Relaxed structures from a DFT study of As on Al's site in AlN (P63mc)

They can include metastable forms, forms that only their symmetry keeps from distorting, and reference structures, such as a clean host or a free molecule. Many lattices were held, and may come from another functional. Learned potentials proposed many of the starting structures, and made any amorphous part.

A supercell with the defect (79 Al, 1 As and 80 N atoms, charge +1, net moment 1 μB), relaxed in HSE06:
160
Lattice="-12.4285 0 0 6.2142 -5.3817 9.9579 -1.5536 13.4542 0" pbc="T T T"
Al -12.394 1.82 0.014
Al -9.315 1.796 0.004
Al -6.221 1.797 0.004
Al -3.141 1.821 0.014
Al -10.867 4.491 0.005
Al -7.768 4.484 0
Al -4.669 4.494 0.006
Al -1.554 4.496 0.011
Al -12.428 7.176 0.002
Al -9.32 7.177 0.006
Al -6.215 7.175 0.002
Al -3.108 7.177 0.002
Al -10.873 9.866 0.006
Al -7.769 9.866 0.006
Al -4.663 9.858 0.003
Al -1.552 9.858 0.003
Al -3.107 12.522 0.006
Al -12.425 12.555 0.005
Al -9.321 12.558 0
Al -6.218 12.555 0.005
N -10.877 -0.896 1.901
N -7.767 -0.895 1.9
N -4.659 -0.896 1.901
N -1.554 -0.89 1.889
N -9.323 1.792 1.9
N -6.212 1.792 1.899
N -3.103 1.793 1.895
N -0.005 1.792 1.894
N -10.876 4.479 1.9
N -7.767 4.478 1.898
N -4.659 4.484 1.902
N -1.554 4.485 1.903
N -9.321 7.173 1.911
N -6.211 7.174 1.901
N -3.107 7.175 1.901
N -0.003 7.175 1.901
N -10.874 9.866 1.913
N -7.769 9.866 1.913
N -4.66 9.868 1.902
N -1.555 9.868 1.901
Al -10.874 0.897 2.492
Al -7.767 0.899 2.49
Al -4.662 0.897 2.493
Al -1.554 0.899 2.499
Al -9.32 3.587 2.49
Al -6.212 3.586 2.49
Al -3.107 3.592 2.495
Al -0.002 3.59 2.494
Al -10.881 6.273 2.482
Al -7.761 6.271 2.481
Al -4.659 6.278 2.491
Al -1.556 6.28 2.493
Al -9.321 8.966 2.491
Al -6.21 8.966 2.486
Al -3.107 8.968 2.489
Al -0.004 8.967 2.485
Al -10.874 11.666 2.485
Al -7.768 11.666 2.485
Al -4.662 11.661 2.49
Al -1.552 11.661 2.49
N -9.322 -1.787 4.389
N -6.214 -1.787 4.39
N -3.106 -1.793 4.389
N -0.002 -1.792 4.389
N -7.767 0.9 4.39
N -4.657 0.899 4.389
N -1.555 0.896 4.39
N 1.55 0.9 4.389
N -9.322 3.586 4.39
N -6.209 3.584 4.389
N -3.106 3.586 4.391
N -0.005 3.583 4.389
N -7.756 6.267 4.38
N -4.659 6.277 4.393
N -1.555 6.278 4.393
N 1.542 6.267 4.38
N -9.322 8.961 4.419
N -6.212 8.968 4.392
N -3.107 8.969 4.389
N -0.003 8.968 4.392
Al -9.321 7.134 4.933
Al -7.755 9.876 4.937
Al 1.541 9.877 4.936
Al -7.768 -0.889 4.974
Al -4.655 -0.891 4.976
Al -1.554 -0.896 4.982
Al 1.548 -0.891 4.975
Al -9.322 1.793 4.978
Al -6.211 1.793 4.979
Al -3.106 1.796 4.984
Al -0.004 1.792 4.982
Al -7.763 4.472 4.975
Al -4.659 4.482 4.98
Al -1.555 4.483 4.98
Al 1.549 4.472 4.976
Al -6.211 7.169 4.973
Al -3.107 7.174 4.979
Al -0.003 7.17 4.973
Al -4.656 9.868 4.974
Al -1.559 9.869 4.974
N -9.321 7.007 6.839
N -3.103 -3.586 6.876
N -0.005 -3.584 6.876
N -6.168 -3.538 6.878
N 3.059 -3.536 6.877
N -7.768 -0.892 6.88
N -4.651 -0.886 6.878
N -1.555 -0.898 6.881
N 1.544 -0.885 6.876
N -6.207 1.785 6.88
N -3.103 1.797 6.883
N -0.008 1.788 6.881
N 3.105 1.788 6.879
N -7.754 4.451 6.877
N -4.658 4.483 6.882
N -1.555 4.485 6.882
N 1.539 4.452 6.877
N -6.218 7.174 6.88
N -3.107 7.177 6.881
N 0.005 7.176 6.88
As 3.106 8.964 7.428
Al -3.104 -1.791 7.47
Al -0.003 -1.789 7.47
Al -6.202 -1.732 7.483
Al 3.094 -1.73 7.483
Al -7.767 0.91 7.469
Al -4.651 0.906 7.473
Al -1.557 0.895 7.473
Al 1.546 0.908 7.47
Al -6.201 3.573 7.472
Al -3.105 3.589 7.473
Al -0.014 3.573 7.473
Al 3.107 3.578 7.467
Al -7.73 6.221 7.474
Al 1.517 6.222 7.474
Al -4.654 6.273 7.469
Al -1.559 6.275 7.469
Al -6.173 8.957 7.478
Al -3.107 8.969 7.467
Al -0.042 8.958 7.478
N 4.66 -4.469 9.347
N -4.662 -4.484 9.367
N -1.553 -4.484 9.367
N 1.555 -4.483 9.367
N -6.215 -1.785 9.37
N -3.108 -1.795 9.368
N 0.002 -1.794 9.368
N 3.107 -1.784 9.37
N -4.659 0.899 9.373
N -1.555 0.896 9.374
N 1.553 0.9 9.369
N 4.661 0.9 9.368
N -6.211 3.588 9.373
N -3.107 3.59 9.377
N -0.004 3.588 9.374
N 3.107 3.59 9.368
N -7.766 6.278 9.366
N -4.661 6.279 9.371
N -1.552 6.28 9.371
N 1.551 6.278 9.366
